Relaxed surfaces of V4C (I41/amd)

Miller indices refer to the conventional cell with roughly a = 6.6 Å, c = 5.5 Å. A slab's termination, or an adsorbate's site, needn't be the most stable one. Unless it was free, the lattice is the bulk crystal's, which may come from another functional.

A (501) slab (16 C and 64 V atoms), relaxed in r2SCAN:
80
Lattice="6.5573 0 0 -3.2787 14.0952 0 0 0 24.8453" pbc="T T F"
V 1.639 9.522 7.471
V -1.639 8.761 7.679
C -1.639 12.592 7.837
C 1.639 11.533 8.005
V 0.301 13.295 7.994
V 2.978 13.295 7.994
V -0.33 11.029 8.382
V 3.609 11.029 8.382
V 1.639 0.974 8.615
V 4.918 1.142 8.606
V 1.639 4.192 8.594
V 4.918 3.49 8.675
C -1.639 7.14 8.927
V 0.283 8.025 9.079
V 2.996 8.025 9.079
C 1.639 6.163 9.318
V -0.324 5.644 9.577
V 3.602 5.644 9.577
V 1.639 10 9.847
V 1.639 12.451 9.907
V -1.639 12.887 9.885
V -1.639 9.64 9.974
V 0.333 2.642 10.075
V 2.946 2.642 10.075
C 4.918 2.098 10.381
C 1.639 0.883 10.626
V 3.604 0.376 10.811
V 6.232 0.376 10.811
V 4.918 4.229 11.123
V 1.639 4.663 11.053
V 1.639 7.12 11.114
V -1.639 7.485 11.084
V -0.335 11.408 11.555
V 3.613 11.408 11.555
C 1.639 10.948 11.663
C -1.639 9.572 12.021
V 0.334 9.158 12.123
V 2.944 9.158 12.123
V 4.918 2.178 12.369
V -1.639 13.474 12.372
V 1.639 1.768 12.473
V 1.639 13.064 12.476
V -0.334 6.083 12.723
V 3.613 6.083 12.723
C 1.639 5.67 12.824
C 4.918 4.294 13.182
V 0.335 3.834 13.29
V 2.944 3.834 13.29
V -1.639 8.122 13.731
V 1.639 11.013 13.722
V 1.639 7.757 13.762
V -1.639 10.579 13.792
V 3.604 0.77 14.034
V 6.232 0.77 14.034
C 1.639 0.264 14.22
C 1.639 13.144 14.464
V -0.333 12.6 14.771
V 3.611 12.6 14.771
V 4.918 2.791 14.938
V 1.639 5.602 14.872
V 1.639 2.355 14.96
V 4.918 5.242 14.998
V 0.324 9.598 15.269
V 2.955 9.598 15.269
C -1.639 9.079 15.527
V -0.283 7.217 15.767
V 3.562 7.217 15.767
C 1.639 8.101 15.919
V 4.918 0.005 16.239
V 1.639 0.173 16.23
V 1.639 11.752 16.17
V -1.639 11.05 16.251
V 0.33 4.213 16.463
V 2.948 4.213 16.463
C 4.918 3.708 16.84
V -0.301 1.947 16.852
V 3.579 1.947 16.852
C 1.639 2.65 17.008
V 1.639 6.481 17.166
V 4.918 5.72 17.374

A (510) slab (16 C and 64 V atoms), relaxed in r2SCAN:
80
Lattice="5.4834 0 0 -2.7417 16.718 0 0 0 24.7162" pbc="T T F"
V 0.459 8.057 7.704
C 2.014 14.954 7.659
V 2.658 4.751 7.838
V 0.082 0.001 7.961
V -1.777 13.768 7.962
C 3.036 11.847 8.117
V 1.355 13.151 8.216
V 3.191 1.965 8.347
V -0.373 4.936 8.329
V -1.603 9.947 8.546
V 1.476 10.565 8.594
C 2.174 8.624 8.69
V 0.217 15.462 8.67
V 0.556 2.192 8.789
V 3.913 7.352 8.999
V 1.544 6.719 9.312
V -0.39 12.092 9.354
C 3.374 5.415 9.537
V 2.458 15.137 9.68
V 1.589 4.105 9.786
V 0.177 8.895 10.023
V 4.034 3.518 10.076
C 2.299 2.171 10.151
V 2.846 12.122 10.153
V 4.128 0.872 10.297
V 1.548 0.313 10.374
V -0.239 5.768 10.748
V 2.542 9.028 10.689
C 0.613 15.731 10.69
V -1.152 14.443 10.888
V 1.046 13.772 11.25
V 0.359 2.475 11.392
C -0.775 12.494 11.354
V 2.972 5.868 11.471
V 1.07 11.222 11.532
V -1.193 10.583 11.887
C 0.668 9.297 11.982
V 2.633 2.465 12.131
V 2.535 16.027 12.058
V -1.168 8.039 12.335
V 1.168 7.393 12.381
V 2.851 12.967 12.585
C -0.668 6.135 12.734
V 0.206 16.123 12.658
V 1.193 4.849 12.83
V 4.413 4.21 13.184
V 2.511 9.563 13.245
V -0.359 12.956 13.324
C 0.775 2.938 13.362
V 4.437 1.66 13.467
V 1.152 0.989 13.828
V 2.941 6.404 14.028
V 0.239 9.664 13.968
C 2.128 16.418 14.026
V -1.548 15.119 14.343
V 1.355 14.56 14.419
V 2.637 3.31 14.563
V 1.449 11.914 14.64
C 3.184 13.261 14.565
V -0.177 6.537 14.693
V -1.589 11.327 14.93
V 3.025 0.295 15.037
C 2.11 10.017 15.179
V 0.39 3.34 15.363
V 3.939 8.713 15.404
V 1.57 8.08 15.717
V -0.556 13.24 15.927
C 3.309 6.808 16.026
V 2.525 16.688 16.046
V 4.008 4.867 16.122
V 1.603 5.485 16.17
V 0.373 10.496 16.387
V 2.292 13.467 16.369
V 4.128 2.281 16.501
C 2.447 3.585 16.6
V 1.777 1.664 16.754
V -0.082 15.431 16.755
V 2.826 10.681 16.878
V -0.459 7.375 17.013
C 3.47 0.478 17.057

A (310) slab (10 C and 40 V atoms), relaxed in r2SCAN with the first 20 atoms held:
50
Lattice="5.4834 0 0 -2.7417 10.368 0 0 0 24.7155" pbc="T T F"
V 1.58 0.718 10.39
V 2.951 6.327 10.603
C 0.685 9.85 10.803
V 0.209 3.004 11.002
V -1.162 8.613 11.215
V 1.162 7.976 11.427
V 2.533 3.217 11.64
C -0.685 6.739 11.839
V 2.533 10.262 12.039
V 1.162 5.503 12.252
V -1.162 4.865 12.464
V 2.951 0.106 12.677
C 0.685 3.629 12.876
V 2.951 7.151 13.076
V 4.321 2.392 13.288
V 1.162 1.755 13.501
V -0.209 7.364 13.713
C 4.798 0.518 13.913
V 2.533 4.041 14.113
V -1.58 9.65 14.325
V -0.576 5.039 7.675
C 2.011 8.741 7.802
V 0.08 0.179 7.893
V 3.024 1.727 8.082
V -1.666 7.71 8.245
V 1.489 6.952 8.411
V 0.462 2.368 8.483
C 3.254 5.739 8.635
V 0.243 9.393 8.786
V 1.532 4.486 9.144
V 3.968 3.891 9.417
C 2.239 2.571 9.739
V 2.513 9.161 9.758
V -0.264 6.191 9.877
V 4.066 1.291 10.129
V 1.418 9.077 14.587
V 0.264 4.177 14.839
V 2.97 1.207 14.958
C 3.245 7.797 14.976
V 1.515 6.477 15.298
V -1.532 5.882 15.572
V -0.243 0.975 15.929
C 2.23 4.629 16.08
V -0.462 8 16.232
V 3.995 3.416 16.304
V 1.666 2.658 16.47
V 2.459 8.641 16.634
V -0.08 10.189 16.823
C 3.472 1.627 16.913
V 0.576 5.329 17.041

A (521) slab (18 C and 72 V atoms), relaxed in r2SCAN:
90
Lattice="9.442 0 0 -2.1656 10.5035 0 0 0 25.3342" pbc="T T F"
V 4.578 0.862 7.584
V -0.771 6.887 7.66
V 2.355 2.622 7.815
C 5.189 5.461 7.885
V 5.856 7.375 7.902
C 2.633 0.707 8.123
V -0.869 9.515 8.332
V 3.032 4.928 8.439
V 5.14 3.582 8.473
V -0.201 3.365 8.595
V 6.144 9.986 8.573
V 4.005 9.213 8.69
V 7.048 5.231 8.758
C 0.301 7.965 9.009
C 7.187 3.223 9.129
V 6.107 1.299 9.255
V 1.342 9.828 9.279
V 1.282 1.085 9.646
V 0.431 5.976 9.621
V 3.65 2.017 9.669
V 4.629 6.078 9.725
V 7.543 7.54 9.673
V 2.299 7.574 9.824
C 5.09 10.371 10.222
V 8.261 1.844 10.297
V 1.427 3.686 10.27
C 2.538 5.632 10.336
V 8.369 4.411 10.808
V 5.247 8.428 10.807
V 6.121 3.519 10.9
V -0.036 8.434 10.997
V 2.998 9.865 10.957
V 7.133 10.024 11.055
C 2.468 2.241 11.313
V 3.59 4.185 11.323
V 6.168 6.162 11.646
C 7.317 8.104 11.652
V 2.74 0.363 11.986
V 3.646 6.852 11.982
V 6.925 0.471 12.115
V 0.415 1.812 12.103
V 1.453 5.905 12.086
V 4.551 1.945 12.173
C 7.235 4.665 12.492
V -1.104 6.604 12.529
C 4.818 0.068 12.842
V 1.549 8.632 12.805
V 7.502 2.787 13.161
V 2.196 2.92 13.232
V 5.128 4.262 13.219
V -1.008 9.331 13.248
V -0.129 4.37 13.348
V 6.242 8.383 13.352
C 2.571 7.132 13.682
V 3.719 9.073 13.688
V 8.463 0.547 14.011
C 0.143 2.491 14.021
V 2.755 5.212 14.279
V 0.481 6.802 14.337
V 5.932 1.213 14.434
V 6.89 5.37 14.377
V 3.685 0.321 14.526
V 4.641 6.808 14.527
V 3.792 2.888 15.037
C 7.35 9.604 14.999
V 1.184 1.046 15.064
C 4.798 4.865 15.112
V 7.589 7.662 15.51
V 5.258 9.157 15.61
V 8.403 2.715 15.665
V 1.329 3.647 15.688
V 2.345 7.696 15.662
V 0.015 9.26 15.713
V 5.947 3.433 16.079
V -0.897 5.408 16.055
C 4.866 1.509 16.205
C 0.145 7.271 16.325
V 5.882 6.023 16.645
V 2.84 10.005 16.576
V 2.812 1.367 16.739
V 3.743 5.25 16.761
V 6.913 1.151 16.861
V 6.856 10.307 16.895
V 1.315 5.72 17.002
C -0.022 4.025 17.211
V 4.031 7.861 17.432
C 4.698 9.775 17.449
V 0.256 2.11 17.519
V 1.217 8.349 17.674
V 7.475 3.87 17.75
